Relaxed structures: GaN/In0.1875Al0.5Ga0.3125N on GaN(10−10)

Each layer is strained to the substrate's lattice, and an alloy is one quasirandom cell.

A superlattice of the two layers (Al16Ga42In6N64), relaxed in r2SCAN:
128
Lattice="10.362 0 0 0 6.364 0 0 0 22.1699" pbc="T T T"
N 0.642 1.589 0.826
N 5.853 1.592 0.836
Ga 3.877 1.565 0.907
Ga 9.051 1.587 0.89
N 0.701 4.776 0.855
Ga 3.826 4.799 0.944
Ga 9.119 4.771 0.954
N 5.764 4.775 1.059
Ga 1.289 0.015 1.805
N 8.422 0 1.829
Ga 1.291 3.168 1.794
N 3.239 3.165 1.825
N 8.422 3.177 1.825
N 3.232 0.019 1.88
Ga 6.462 0.021 1.858
Ga 6.46 3.163 1.851
N 0.653 3.179 3.645
N 0.648 0.002 3.652
Ga 3.879 0.004 3.696
N 5.832 0.014 3.695
Ga 9.059 0.001 3.667
Ga 3.876 3.177 3.671
N 5.829 3.167 3.689
Ga 9.061 3.178 3.663
Ga 1.289 1.591 4.585
N 3.237 1.595 4.607
Ga 6.471 1.593 4.615
N 8.423 1.591 4.579
Ga 1.288 4.772 4.579
N 3.241 4.768 4.598
Ga 6.468 4.771 4.593
N 8.423 4.771 4.582
N 0.655 1.59 6.432
Ga 3.875 1.591 6.442
N 5.826 1.592 6.443
Ga 9.067 1.59 6.406
N 0.651 4.773 6.43
Ga 3.878 4.773 6.436
N 5.833 4.773 6.437
Ga 9.06 4.773 6.421
N 8.425 0.012 7.324
N 8.424 3.169 7.321
Ga 6.47 0.004 7.355
Ga 1.288 3.182 7.362
N 3.237 3.185 7.353
Ga 6.472 3.178 7.357
Ga 1.289 6.363 7.365
N 3.239 6.361 7.364
Ga 3.876 0.005 9.205
N 5.824 0.02 9.189
Ga 9.06 0.015 9.157
N 0.653 3.186 9.216
Ga 3.881 3.177 9.182
N 5.829 3.164 9.195
Ga 9.058 3.167 9.152
N 0.657 6.36 9.224
N 8.359 4.772 9.949
N 3.233 1.606 10.108
Ga 6.472 1.59 10.142
N 8.438 1.593 10.133
Ga 1.341 4.768 10.139
N 3.29 4.758 10.138
Ga 6.422 4.777 10.092
Ga 1.282 1.595 10.161
Ga 3.874 1.61 11.943
Al 3.865 4.763 11.938
N 5.792 4.816 11.945
In 9.078 4.759 11.919
N 0.686 1.604 12.048
N 5.831 1.556 11.997
Ga 9.065 1.594 11.994
N 0.83 4.758 12.03
N 3.177 6.339 12.701
Al 1.312 0.004 12.89
N 8.351 0.077 12.934
Al 1.348 3.179 12.929
N 3.255 3.217 12.919
Ga 6.404 3.205 12.892
Al 6.469 6.349 12.861
N 8.35 3.097 12.963
N 5.958 6.217 14.642
N 0.729 3.188 14.743
Ga 9.126 3.191 14.727
N 5.709 3.338 14.703
In 3.85 6.338 14.7
Ga 9.114 6.339 14.716
N 0.759 6.357 14.741
Al 3.824 3.208 14.753
N 8.574 1.585 15.579
Al 1.322 1.608 15.671
In 6.467 1.616 15.651
N 3.223 1.708 15.725
N 3.133 4.653 15.718
Al 1.267 4.758 15.692
Al 6.488 4.76 15.655
N 8.414 4.757 15.681
N 0.873 1.58 17.523
Al 3.817 1.606 17.527
N 5.851 4.739 17.475
N 0.681 4.782 17.526
Ga 3.872 4.766 17.501
Ga 9.056 4.77 17.543
N 5.73 1.636 17.639
In 9.119 1.574 17.585
N 3.175 3.172 18.326
Al 1.313 3.196 18.421
Al 6.449 3.191 18.447
Al 1.347 6.35 18.44
N 3.25 0.02 18.469
Ga 6.383 -0.001 18.473
N 8.339 3.278 18.529
N 8.336 6.251 18.553
N 0.713 0.008 20.25
N 5.952 3.071 20.23
Al 3.81 0.021 20.308
N 5.7 0.129 20.288
N 0.741 3.174 20.267
In 3.844 3.169 20.314
Ga 9.105 3.177 20.317
Ga 9.117 6.357 20.319
Al 1.264 1.571 21.202
Al 6.479 1.581 21.197
N 8.393 1.574 21.217
Al 1.262 4.795 21.205
N 3.128 1.454 21.293
In 6.508 4.805 21.257
N 8.62 4.771 21.278
N 3.158 4.912 21.28
